Relaxed structures from a DFT study of a free-standing 1.97 nm diameter [111] nanowire of Nb (Im-3m); 48 atoms per repeat

They can include metastable forms, forms that only their symmetry keeps from distorting, and reference structures, such as a clean host or a free molecule. Many lattices were held, and may come from another functional.

A wire (48 Nb atoms), relaxed in PBEsol:
48
Lattice="2.8751 0 0 0 30 0 0 -15 25.9808" pbc="T F F"
Nb 0.058 6.169 4.663
Nb 0.9 8.831 4.663
Nb 2.024 3.622 4.766
Nb 1.81 11.378 4.766
Nb 0.052 2.23 6.868
Nb 1.015 4.857 6.916
Nb 1.917 7.5 6.909
Nb 2.819 10.143 6.916
Nb 0.907 12.77 6.869
Nb 0.958 0.913 9.187
Nb 1.93 3.49 9.165
Nb 0.006 6.171 9.203
Nb 0.953 8.829 9.203
Nb 1.903 11.51 9.165
Nb 0 14.087 9.187
Nb 2.862 2.182 11.43
Nb 0.972 12.818 11.43
Nb 1.865 -0.437 11.488
Nb 0.959 4.846 11.458
Nb 1.917 7.5 11.474
Nb 0 10.154 11.458
Nb 1.969 15.437 11.488
Nb 2.768 -1.561 13.744
Nb 0.902 0.917 13.739
Nb 1.911 3.556 13.733
Nb 0 6.186 13.749
Nb 0.958 8.814 13.749
Nb 1.923 11.444 13.733
Nb 0.056 14.082 13.739
Nb 1.065 16.561 13.744
Nb 1.858 -0.377 16.002
Nb 0 2.233 16.031
Nb 0.964 4.885 16.035
Nb 2.869 10.115 16.035
Nb 0.958 12.767 16.031
Nb 1.975 15.377 16.002
Nb 1.917 7.5 16.055
Nb 1.017 0.954 18.307
Nb 1.973 3.561 18.317
Nb 1.861 11.439 18.317
Nb 2.817 14.046 18.307
Nb 0.014 6.192 18.376
Nb 0.945 8.808 18.376
Nb 0.107 2.317 20.461
Nb 0.852 12.684 20.461
Nb 1.01 4.833 20.615
Nb 1.917 7.5 20.597
Nb 2.823 10.167 20.615

A wire (48 Nb atoms), relaxed in r2SCAN:
48
Lattice="2.8751 0 0 0 30 0 0 -15 25.9808" pbc="T F F"
Nb 2.054 3.558 4.646
Nb 0.074 6.142 4.56
Nb 0.885 8.859 4.56
Nb 1.78 11.443 4.646
Nb 0.067 2.155 6.758
Nb 1.023 4.817 6.832
Nb 1.916 7.5 6.828
Nb 2.81 10.183 6.832
Nb 0.892 12.845 6.758
Nb 0.959 0.811 9.128
Nb 1.934 3.417 9.1
Nb 1.9 11.582 9.1
Nb 0 14.189 9.128
Nb 0.007 6.139 9.152
Nb 0.951 8.86 9.152
Nb 2.859 2.09 11.4
Nb 0.959 4.789 11.425
Nb 0 10.211 11.425
Nb 0.975 12.91 11.4
Nb 1.851 -0.57 11.478
Nb 1.917 7.5 11.454
Nb 1.983 15.57 11.478
Nb 2.739 -1.698 13.748
Nb 0.894 0.825 13.746
Nb 1.909 3.496 13.731
Nb 1.924 11.504 13.731
Nb 0.065 14.175 13.746
Nb 1.095 16.698 13.748
Nb 0 6.169 13.759
Nb 0.958 8.83 13.759
Nb 1.843 -0.48 16.029
Nb 1.99 15.48 16.029
Nb 0 2.163 16.072
Nb 0.966 4.856 16.088
Nb 1.917 7.5 16.121
Nb 2.868 10.143 16.088
Nb 0.959 12.837 16.072
Nb 1.032 0.878 18.382
Nb 1.981 3.508 18.393
Nb 1.852 11.492 18.393
Nb 2.801 14.122 18.382
Nb 0.017 6.172 18.471
Nb 0.941 8.828 18.471
Nb 0.136 2.245 20.577
Nb 0.821 12.755 20.577
Nb 1.024 4.775 20.736
Nb 1.916 7.5 20.714
Nb 2.808 10.225 20.736
